Relaxed structures from a DFT study of TiCpCl3 adsorbed on Si-terminated C49-TiSi2(021) (axes a < c < b)

They can include metastable forms and reference structures, such as a clean host or a free molecule. Learned potentials proposed many of the starting structures, and made any amorphous part.

A slab (C5Cl3H5Si60Ti31, net moment 1 μB), relaxed in rev-vdW-DF2 with the first 50 atoms held:
104
Lattice="11.7086 0 0 -1.6479 11.592 0 0 0 27.5" pbc="T T F"
Si 1.822 2.099 6
Si 10.859 4.418 6
Si 8.188 6.736 6
Si 5.517 9.055 6
Si 2.845 11.373 6
Si 8.806 2.053 6.371
Si 6.135 4.371 6.371
Si 3.464 6.689 6.371
Si 0.793 9.008 6.371
Si 9.83 11.326 6.371
Ti 7.108 0.096 7.026
Ti 4.437 2.414 7.026
Ti 1.766 4.732 7.026
Ti -0.906 7.051 7.026
Ti 8.132 9.369 7.026
Ti 11.299 2.226 7.299
Ti 8.627 4.544 7.299
Ti 5.956 6.863 7.299
Ti 3.285 9.181 7.299
Ti 0.614 11.499 7.299
Si 9.6 0.269 7.954
Si 6.929 2.587 7.954
Si 4.258 4.906 7.954
Si 1.586 7.224 7.954
Si -1.085 9.543 7.954
Si 4.876 0.222 8.325
Si 2.205 2.541 8.325
Si -0.466 4.859 8.325
Si 8.571 7.177 8.325
Si 5.9 9.496 8.325
Si 0.732 0.844 9.162
Si 9.77 3.162 9.162
Si 7.098 5.481 9.162
Si 4.427 7.799 9.162
Si 1.756 10.117 9.162
Si 7.717 0.797 9.533
Si 5.045 3.115 9.533
Si 2.374 5.434 9.533
Si -0.297 7.752 9.533
Si 8.74 10.07 9.533
Ti 3.347 1.158 10.188
Ti 0.676 3.477 10.188
Ti 9.713 5.795 10.188
Ti 7.042 8.114 10.188
Ti 4.371 10.432 10.188
Ti 10.209 0.97 10.46
Ti 7.538 3.289 10.46
Ti 4.866 5.607 10.46
Ti 2.195 7.926 10.46
Ti -0.476 10.244 10.46
Si 5.835 1.327 11.133
Si 3.178 3.646 11.123
Si 0.516 5.974 11.124
Si 9.537 8.306 11.124
Si 6.858 10.614 11.123
Si 1.145 1.295 11.499
Si 10.147 3.581 11.491
Si 7.46 5.913 11.491
Si 4.816 8.271 11.499
Si 2.162 10.586 11.507
Si 8.68 1.892 12.321
Si 5.994 4.223 12.32
Si 3.34 6.571 12.321
Si 0.689 8.889 12.319
Si 9.73 11.187 12.321
Si 3.913 1.806 12.806
Si 1.295 4.113 12.799
Si 10.324 6.498 12.781
Si 7.584 8.816 12.799
Si 4.932 11.083 12.806
Ti 11.259 2.111 13.315
Ti 8.535 4.438 13.32
Ti 5.849 6.807 13.315
Ti 3.219 9.115 13.331
Ti 0.557 11.425 13.331
Ti 6.44 2.024 13.611
Ti 3.772 4.353 13.611
Ti 1.103 6.676 13.625
Ti 10.149 8.986 13.625
Ti 7.473 11.303 13.611
Si 10.992 4.556 14.083
Si 8.306 6.887 14.083
Si 4.779 0.11 14.369
Si 2.12 2.407 14.375
Si 5.779 9.393 14.375
Si 8.867 2.112 14.646
Si 6.185 4.439 14.646
Si 3.555 6.776 14.638
Si 0.889 9.118 14.629
Si 9.903 11.428 14.638
Cl 0.326 5.623 15.956
Cl 9.216 8.068 15.956
H 9.811 3.87 17.243
H 7.791 5.627 17.247
Ti 10.633 6.855 17.534
C 9.686 4.689 17.949
C 8.622 5.615 17.951
Cl 0.329 8.474 18.172
C 10.598 5.054 18.979
C 8.86 6.567 18.983
H -0.18 4.544 19.216
H 8.226 7.417 19.224
C 10.077 6.208 19.634
H 10.543 6.741 20.458

A slab (C5Cl3H5Si60Ti31, net moment 1 μB), relaxed in rev-vdW-DF2 with the first 50 atoms held:
104
Lattice="11.7086 0 0 -1.6479 11.592 0 0 0 27.5" pbc="T T F"
Si 1.822 2.099 6
Si 10.859 4.418 6
Si 8.188 6.736 6
Si 5.517 9.055 6
Si 2.845 11.373 6
Si 8.806 2.053 6.371
Si 6.135 4.371 6.371
Si 3.464 6.689 6.371
Si 0.793 9.008 6.371
Si 9.83 11.326 6.371
Ti 7.108 0.096 7.026
Ti 4.437 2.414 7.026
Ti 1.766 4.732 7.026
Ti -0.906 7.051 7.026
Ti 8.132 9.369 7.026
Ti 11.299 2.226 7.299
Ti 8.627 4.544 7.299
Ti 5.956 6.863 7.299
Ti 3.285 9.181 7.299
Ti 0.614 11.499 7.299
Si 9.6 0.269 7.954
Si 6.929 2.587 7.954
Si 4.258 4.906 7.954
Si 1.586 7.224 7.954
Si -1.085 9.543 7.954
Si 4.876 0.222 8.325
Si 2.205 2.541 8.325
Si -0.466 4.859 8.325
Si 8.571 7.177 8.325
Si 5.9 9.496 8.325
Si 0.732 0.844 9.162
Si 9.77 3.162 9.162
Si 7.098 5.481 9.162
Si 4.427 7.799 9.162
Si 1.756 10.117 9.162
Si 7.717 0.797 9.533
Si 5.045 3.115 9.533
Si 2.374 5.434 9.533
Si -0.297 7.752 9.533
Si 8.74 10.07 9.533
Ti 3.347 1.158 10.188
Ti 0.676 3.477 10.188
Ti 9.713 5.795 10.188
Ti 7.042 8.114 10.188
Ti 4.371 10.432 10.188
Ti 10.209 0.97 10.46
Ti 7.538 3.289 10.46
Ti 4.866 5.607 10.46
Ti 2.195 7.926 10.46
Ti -0.476 10.244 10.46
Si 5.834 1.341 11.124
Si 3.165 3.647 11.134
Si 0.506 5.965 11.124
Si 9.553 8.292 11.124
Si 6.865 10.625 11.125
Si 1.139 1.312 11.506
Si 10.182 3.614 11.499
Si 7.476 5.898 11.488
Si 4.787 8.231 11.488
Si 2.145 10.589 11.499
Si 8.707 1.913 12.322
Si 6.009 4.209 12.318
Si 3.322 6.541 12.318
Si 0.669 8.889 12.322
Si 9.725 11.205 12.32
Si 3.909 1.811 12.807
Si 1.243 4.125 12.807
Si 10.331 6.431 12.801
Si 7.649 8.814 12.78
Si 4.913 11.133 12.802
Ti 11.243 2.155 13.329
Ti 8.586 4.43 13.315
Ti 5.864 6.756 13.312
Ti 3.178 9.124 13.315
Ti 0.551 11.434 13.329
Ti 6.451 2.03 13.612
Ti 3.772 4.347 13.615
Ti 1.102 6.672 13.612
Ti 10.14 8.991 13.622
Ti 7.475 11.305 13.622
Si 8.315 6.871 14.086
Si 5.633 9.199 14.086
Si 4.756 0.122 14.375
Si 2.107 2.428 14.369
Si -0.548 4.726 14.375
Si 8.88 2.155 14.638
Si 6.198 4.435 14.644
Si 3.519 6.76 14.644
Si 0.884 9.095 14.638
Si 9.929 11.441 14.623
Cl 9.323 7.928 15.951
Cl 6.537 10.344 15.952
H 10.204 0.361 17.617
Ti 7.769 8.949 17.555
H -1.107 10.219 17.586
Cl 6.32 7.277 17.859
C 9.726 10.157 18.229
C 8.649 11.069 18.245
C 9.434 9.105 19.144
C 7.676 10.596 19.171
H 10.066 8.243 19.348
H 6.725 11.073 19.397
C 8.171 9.387 19.743
H 7.66 8.771 20.477

A slab (C5Cl3H5Si60Ti31, net moment 1 μB), relaxed in rev-vdW-DF2 with the first 50 atoms held:
104
Lattice="11.7086 0 0 -1.6479 11.592 0 0 0 27.5" pbc="T T F"
Si 1.822 2.099 6
Si 10.859 4.418 6
Si 8.188 6.736 6
Si 5.517 9.055 6
Si 2.845 11.373 6
Si 8.806 2.053 6.371
Si 6.135 4.371 6.371
Si 3.464 6.689 6.371
Si 0.793 9.008 6.371
Si 9.83 11.326 6.371
Ti 7.108 0.096 7.026
Ti 4.437 2.414 7.026
Ti 1.766 4.732 7.026
Ti -0.906 7.051 7.026
Ti 8.132 9.369 7.026
Ti 11.299 2.226 7.299
Ti 8.627 4.544 7.299
Ti 5.956 6.863 7.299
Ti 3.285 9.181 7.299
Ti 0.614 11.499 7.299
Si 9.6 0.269 7.954
Si 6.929 2.587 7.954
Si 4.258 4.906 7.954
Si 1.586 7.224 7.954
Si -1.085 9.543 7.954
Si 4.876 0.222 8.325
Si 2.205 2.541 8.325
Si -0.466 4.859 8.325
Si 8.571 7.177 8.325
Si 5.9 9.496 8.325
Si 0.732 0.844 9.162
Si 9.77 3.162 9.162
Si 7.098 5.481 9.162
Si 4.427 7.799 9.162
Si 1.756 10.117 9.162
Si 7.717 0.797 9.533
Si 5.045 3.115 9.533
Si 2.374 5.434 9.533
Si -0.297 7.752 9.533
Si 8.74 10.07 9.533
Ti 3.347 1.158 10.188
Ti 0.676 3.477 10.188
Ti 9.713 5.795 10.188
Ti 7.042 8.114 10.188
Ti 4.371 10.432 10.188
Ti 10.209 0.97 10.46
Ti 7.538 3.289 10.46
Ti 4.866 5.607 10.46
Ti 2.195 7.926 10.46
Ti -0.476 10.244 10.46
Si 5.849 1.328 11.123
Si 3.187 3.656 11.124
Si 0.5 5.988 11.124
Si 9.529 8.296 11.123
Si 6.859 10.601 11.133
Si 1.11 1.263 11.491
Si 10.131 3.595 11.491
Si 7.487 5.952 11.499
Si 4.833 8.267 11.507
Si 2.168 10.569 11.499
Si 8.665 1.905 12.32
Si 6.011 4.252 12.321
Si 3.36 6.57 12.319
Si 0.693 8.868 12.321
Si 9.703 11.165 12.321
Si 3.966 1.794 12.799
Si 1.286 4.18 12.781
Si 10.255 6.497 12.799
Si 7.603 8.765 12.806
Si 4.936 11.079 12.806
Ti 11.206 2.119 13.32
Ti 8.52 4.488 13.315
Ti 5.89 6.796 13.331
Ti 3.228 9.106 13.331
Ti 0.573 11.385 13.315
Ti 6.443 2.035 13.611
Ti 3.774 4.357 13.625
Ti 1.112 6.668 13.625
Ti 10.145 8.984 13.612
Ti 7.464 11.298 13.611
Si 1.954 2.236 14.083
Si 10.977 4.568 14.083
Si 4.792 0.088 14.375
Si 8.45 7.075 14.375
Si 5.802 9.383 14.369
Si 8.856 2.121 14.646
Si 6.226 4.458 14.638
Si 3.559 6.799 14.63
Si 0.866 9.11 14.638
Si 9.891 11.386 14.646
Cl 2.998 3.306 15.955
Cl 0.179 5.751 15.957
H 10.481 3.276 17.229
H 0.812 1.542 17.259
Ti 1.597 4.538 17.533
C -0.403 3.279 17.941
C 0.671 2.366 17.956
Cl 3.004 6.157 18.169
C 1.569 2.749 18.992
C -0.186 4.242 18.967
H 2.503 2.252 19.243
H 10.877 5.087 19.197
C 1.028 3.902 19.633
H 1.479 4.446 20.458

A slab (C5Cl3H5Si60Ti31, net moment 0.4 μB), relaxed in rev-vdW-DF2 with the first 50 atoms held:
104
Lattice="11.7086 0 0 -1.6479 11.592 0 0 0 27.5" pbc="T T F"
Si 1.822 2.099 6
Si 10.859 4.418 6
Si 8.188 6.736 6
Si 5.517 9.055 6
Si 2.845 11.373 6
Si 8.806 2.053 6.371
Si 6.135 4.371 6.371
Si 3.464 6.689 6.371
Si 0.793 9.008 6.371
Si 9.83 11.326 6.371
Ti 7.108 0.096 7.026
Ti 4.437 2.414 7.026
Ti 1.766 4.732 7.026
Ti -0.906 7.051 7.026
Ti 8.132 9.369 7.026
Ti 11.299 2.226 7.299
Ti 8.627 4.544 7.299
Ti 5.956 6.863 7.299
Ti 3.285 9.181 7.299
Ti 0.614 11.499 7.299
Si 9.6 0.269 7.954
Si 6.929 2.587 7.954
Si 4.258 4.906 7.954
Si 1.586 7.224 7.954
Si -1.085 9.543 7.954
Si 4.876 0.222 8.325
Si 2.205 2.541 8.325
Si -0.466 4.859 8.325
Si 8.571 7.177 8.325
Si 5.9 9.496 8.325
Si 0.732 0.844 9.162
Si 9.77 3.162 9.162
Si 7.098 5.481 9.162
Si 4.427 7.799 9.162
Si 1.756 10.117 9.162
Si 7.717 0.797 9.533
Si 5.045 3.115 9.533
Si 2.374 5.434 9.533
Si -0.297 7.752 9.533
Si 8.74 10.07 9.533
Ti 3.347 1.158 10.188
Ti 0.676 3.477 10.188
Ti 9.713 5.795 10.188
Ti 7.042 8.114 10.188
Ti 4.371 10.432 10.188
Ti 10.209 0.97 10.46
Ti 7.538 3.289 10.46
Ti 4.866 5.607 10.46
Ti 2.195 7.926 10.46
Ti -0.476 10.244 10.46
Si 5.839 1.347 11.127
Si 3.168 3.651 11.134
Si 0.497 5.969 11.134
Si 9.548 8.289 11.125
Si 6.871 10.615 11.139
Si 1.141 1.321 11.509
Si 10.183 3.633 11.51
Si 7.512 5.94 11.504
Si 4.807 8.236 11.498
Si 2.153 10.592 11.503
Si 8.71 1.938 12.319
Si 6.038 4.241 12.322
Si 3.345 6.551 12.325
Si 0.681 8.893 12.322
Si 9.73 11.217 12.326
Si 3.914 1.82 12.809
Si 1.249 4.136 12.808
Si 10.285 6.449 12.811
Si 7.669 8.762 12.809
Si 4.925 11.149 12.806
Ti 11.248 2.165 13.337
Ti 8.577 4.476 13.33
Ti 5.917 6.761 13.324
Ti 3.189 9.125 13.323
Ti 0.554 11.441 13.322
Ti 6.455 2.043 13.627
Ti 3.787 4.351 13.614
Ti 1.104 6.677 13.612
Ti 10.154 8.995 13.613
Ti 7.478 11.325 13.628
Si 5.652 9.221 14.076
Si 4.745 0.113 14.353
Si 2.115 2.439 14.369
Si -0.55 4.753 14.368
Si 8.494 7.054 14.377
Si 8.891 2.163 14.628
Si 6.216 4.459 14.642
Si 3.529 6.758 14.644
Si 0.862 9.097 14.645
Si 9.936 11.418 14.637
Cl 6.692 10.249 15.989
H 3.858 9.091 16.697
Cl 6.718 1.633 17.249
C 4.038 9.517 17.684
H 2.656 11.268 17.704
Ti 5.692 11.201 17.978
C 3.397 10.658 18.216
H 5.667 8.211 18.504
C 4.992 9.054 18.636
Cl 7.596 11.53 19.091
C 3.957 10.917 19.496
C 4.932 9.913 19.762
H 5.351 0.159 20.146
H 5.553 9.847 20.651

A slab (C5Cl3H5Si60Ti31, net moment 0.4 μB), relaxed in rev-vdW-DF2 with the first 50 atoms held:
104
Lattice="11.7086 0 0 -1.6479 11.592 0 0 0 27.5" pbc="T T F"
Si 1.822 2.099 6
Si 10.859 4.418 6
Si 8.188 6.736 6
Si 5.517 9.055 6
Si 2.845 11.373 6
Si 8.806 2.053 6.371
Si 6.135 4.371 6.371
Si 3.464 6.689 6.371
Si 0.793 9.008 6.371
Si 9.83 11.326 6.371
Ti 7.108 0.096 7.026
Ti 4.437 2.414 7.026
Ti 1.766 4.732 7.026
Ti -0.906 7.051 7.026
Ti 8.132 9.369 7.026
Ti 11.299 2.226 7.299
Ti 8.627 4.544 7.299
Ti 5.956 6.863 7.299
Ti 3.285 9.181 7.299
Ti 0.614 11.499 7.299
Si 9.6 0.269 7.954
Si 6.929 2.587 7.954
Si 4.258 4.906 7.954
Si 1.586 7.224 7.954
Si -1.085 9.543 7.954
Si 4.876 0.222 8.325
Si 2.205 2.541 8.325
Si -0.466 4.859 8.325
Si 8.571 7.177 8.325
Si 5.9 9.496 8.325
Si 0.732 0.844 9.162
Si 9.77 3.162 9.162
Si 7.098 5.481 9.162
Si 4.427 7.799 9.162
Si 1.756 10.117 9.162
Si 7.717 0.797 9.533
Si 5.045 3.115 9.533
Si 2.374 5.434 9.533
Si -0.297 7.752 9.533
Si 8.74 10.07 9.533
Ti 3.347 1.158 10.188
Ti 0.676 3.477 10.188
Ti 9.713 5.795 10.188
Ti 7.042 8.114 10.188
Ti 4.371 10.432 10.188
Ti 10.209 0.97 10.46
Ti 7.538 3.289 10.46
Ti 4.866 5.607 10.46
Ti 2.195 7.926 10.46
Ti -0.476 10.244 10.46
Si 5.842 1.333 11.134
Si 3.184 3.651 11.123
Si 0.504 5.978 11.136
Si 9.534 8.3 11.123
Si 6.862 10.608 11.133
Si 1.144 1.305 11.504
Si 10.147 3.6 11.499
Si 7.5 5.956 11.507
Si 4.837 8.276 11.512
Si 2.171 10.589 11.511
Si 8.687 1.913 12.319
Si 6.026 4.259 12.32
Si 3.367 6.58 12.327
Si 0.699 8.895 12.325
Si 9.733 11.201 12.324
Si 3.922 1.813 12.809
Si 1.301 4.126 12.805
Si 10.263 6.508 12.805
Si 7.611 8.776 12.805
Si 4.943 11.092 12.809
Ti 11.253 2.126 13.328
Ti 8.535 4.49 13.334
Ti 5.903 6.804 13.33
Ti 3.233 9.12 13.344
Ti 0.565 11.435 13.326
Ti 6.449 2.042 13.612
Ti 3.788 4.359 13.61
Ti 1.115 6.681 13.607
Ti 10.15 9.001 13.612
Ti 7.481 11.307 13.616
Si 11.004 4.587 14.081
Si 4.791 0.117 14.368
Si 2.127 2.415 14.365
Si 8.458 7.097 14.379
Si 5.809 9.395 14.365
Si 8.865 2.123 14.641
Si 6.203 4.456 14.644
Si 3.563 6.779 14.639
Si 0.869 9.118 14.638
Si 9.913 11.406 14.644
Cl 0.205 5.687 16
H 1.97 3.564 17.208
H -0.234 2.028 17.262
Cl 9.021 4.35 17.287
C 1.263 3.502 18.034
C 0.103 2.685 18.063
Ti -0.66 4.91 18.089
C 1.306 4.255 19.234
Cl -0.899 6.833 19.185
C 11.135 2.929 19.29
H 2.047 5.007 19.491
H 10.197 2.476 19.601
C 0.173 3.899 20.014
H -0.098 4.327 20.975
